Relaxed point defects in CuNiAl2 (Fm-3m)

Each is one defect in a periodic cell, named by the atoms that it adds and removes. Nearby atoms may have rearranged, and its site needn't be the most stable one. Unless it was free, the lattice is the bulk crystal's, which may come from another functional.

One interstitial H atom (Al8Cu4HNi4), relaxed in PBE with the lattice free:
17
Lattice="0 0 -5.8915 5.9348 0 0 0 -5.8915 0" pbc="T T T"
Al 4.451 -4.353 -4.402
Al 1.479 -4.346 -4.396
Al 1.479 -1.453 -4.396
Al 4.451 -1.446 -4.402
Cu 2.98 -5.845 -2.949
Ni 5.895 -5.845 -2.949
Ni 2.966 -2.899 -2.949
Cu 5.934 -2.899 -2.949
Al 4.451 -4.353 -1.495
Al 1.479 -4.346 -1.502
Al 1.479 -1.453 -1.502
Al 4.451 -1.446 -1.495
Cu 0.174 -5.845 -0.003
Ni 2.81 -5.845 -0.003
H 4.361 -5.845 -0.003
Cu 2.98 -2.899 -0.003
Ni 5.894 -2.899 -0.003
